Relaxed structures: SrPtPoO6

Films of SrPtPoO6 with (11-20) faces were cut to different thicknesses. Each has the bulk's composition, and bare surfaces. Indices refer to the conventional cell of the ordered crystal (P312). The in-plane lattice was held at the bulk's, and all atoms relaxed.

SrPtPoO6 (P312), relaxed in PBEsol:
{"group": "P312", "cell": {"a": 5.397, "c": 5.311}, "sites": [["O", "6l", 0.0172, 0.3732, 0.7079], ["Po", "1f", "2/3", "1/3", 0.5], ["Pt", "1d", "1/3", "2/3", 0.5], ["Sr", "1a", 0, 0, 0]]}

SrPtPoO6 (P312), relaxed in r2SCAN+D3(BJ):
{"group": "P312", "cell": {"a": 5.374, "c": 5.33}, "sites": [["O", "6l", 0.0127, 0.3719, 0.7077], ["Po", "1f", "2/3", "1/3", 0.5], ["Pt", "1d", "1/3", "2/3", 0.5], ["Sr", "1a", 0, 0, 0]]}

The (11-20) surface of SrPtPoO6 (P312), 8.1 Å film, relaxed in HSE06:
27
Lattice="5.4071 0 0 0 9.2596 0 0 0 20.5053" pbc="T T F"
O 4.054 6.445 6.59
O 3.847 0.148 6.781
O 3.65 2.991 6.774
Pt 2.841 1.536 7.588
Sr 5.286 4.567 7.57
Po 2.945 7.673 7.591
O 1.708 0.012 8.238
O 1.628 2.866 8.547
O 1.737 6.232 8.494
O 3.781 1.618 9.259
O 3.866 7.542 9.387
O 3.856 4.676 9.601
Po 2.704 3.119 10.253
Pt 2.704 6.158 10.253
Sr 0 9.224 10.253
O 1.551 4.676 10.904
O 1.541 7.542 11.119
O 1.626 1.618 11.246
O 3.779 2.866 11.958
O 3.67 6.232 12.011
O 3.699 0.012 12.268
Pt 2.566 1.536 12.917
Sr 0.121 4.567 12.935
Po 2.462 7.673 12.915
O 1.56 0.148 13.724
O 1.757 2.991 13.732
O 1.353 6.445 13.915

The (11-20) surface of SrPtPoO6 (P312), 8.1 Å film, relaxed in r2SCAN+D3(BJ):
27
Lattice="5.3298 0 0 0 9.3085 0 0 0 20.5053" pbc="T T F"
O 4.111 6.465 6.609
O 3.682 0.187 6.651
O 3.52 3.036 6.816
Po 2.828 7.645 7.495
Pt 2.749 1.515 7.573
Sr 5.257 4.582 7.594
O 1.627 0.063 8.263
O 1.654 6.215 8.525
O 1.512 2.803 8.577
O 3.779 1.687 9.186
O 3.771 7.617 9.322
O 3.805 4.73 9.57
Po 2.665 3.146 10.253
Pt 2.665 6.209 10.253
Sr 0 9.259 10.253
O 1.525 4.73 10.935
O 1.559 7.617 11.183
O 1.551 1.687 11.319
O 3.818 2.803 11.928
O 3.676 6.215 11.98
O 3.703 0.063 12.242
Pt 2.581 1.515 12.932
Sr 0.073 4.582 12.912
Po 2.501 7.645 13.01
O 1.81 3.036 13.69
O 1.647 0.187 13.854
O 1.219 6.465 13.896

The (11-20) surface of SrPtPoO6 (P312), 10.8 Å film, relaxed in HSE06:
36
Lattice="5.4071 0 0 0 9.2596 0 0 0 23.2031" pbc="T T F"
O 4.027 6.434 6.577
O 3.656 2.977 6.749
O 3.905 0.15 6.84
Pt 2.868 1.55 7.609
Sr 5.274 4.567 7.582
Po 2.97 7.684 7.603
O 1.732 0.017 8.237
O 1.62 2.885 8.526
O 1.735 6.256 8.524
O 3.722 1.581 9.343
O 3.916 7.53 9.377
O 3.827 4.627 9.593
Sr 0.109 9.228 10.217
Po 2.622 3.106 10.281
Pt 2.746 6.164 10.258
O 1.571 4.718 10.965
O 1.676 7.551 11.192
O 1.559 1.681 11.296
O 3.848 6.31 11.907
O 3.731 2.921 12.011
O 3.836 0.088 12.238
Pt 2.661 1.535 12.945
Po 2.785 7.736 12.922
Sr 5.298 4.598 12.986
O 1.58 9.257 13.61
O 1.491 2.9 13.827
O 1.685 6.211 13.86
O 3.672 1.626 14.68
O 3.787 7.515 14.677
O 3.675 4.647 14.966
Po 2.437 3.054 15.6
Pt 2.539 6.18 15.594
Sr 0.133 9.197 15.621
O 1.502 4.78 16.363
O 1.751 7.607 16.455
O 1.38 1.804 16.626

The (11-20) surface of SrPtPoO6 (P312), 10.8 Å film, relaxed in r2SCAN+D3(BJ):
36
Lattice="5.3298 0 0 0 9.3085 0 0 0 23.2031" pbc="T T F"
O 4.114 6.465 6.587
O 3.763 0.189 6.714
O 3.56 3.017 6.777
Po 2.855 7.658 7.49
Pt 2.795 1.537 7.588
Sr 5.249 4.595 7.617
O 1.675 0.075 8.274
O 1.529 2.835 8.545
O 1.664 6.206 8.521
O 3.735 1.653 9.273
O 3.81 7.591 9.304
O 3.775 4.671 9.57
Pt 2.687 6.2 10.235
Sr 0.081 9.274 10.19
Po 2.579 3.125 10.296
O 1.525 4.76 10.989
O 1.606 7.584 11.168
O 1.515 1.687 11.333
O 3.814 6.341 11.871
O 3.724 2.929 12.035
O 3.805 0.106 12.214
Po 2.751 7.779 12.907
Pt 2.642 1.546 12.968
Sr 5.249 4.62 13.013
O 1.555 0.017 13.633
O 1.519 2.936 13.899
O 1.594 6.307 13.93
O 3.666 1.552 14.683
O 3.8 7.489 14.658
O 3.655 4.73 14.929
Pt 2.535 6.192 15.615
Sr 0.081 9.25 15.586
Po 2.475 3.004 15.713
O 1.769 7.671 16.426
O 1.567 4.843 16.489
O 1.216 1.81 16.616
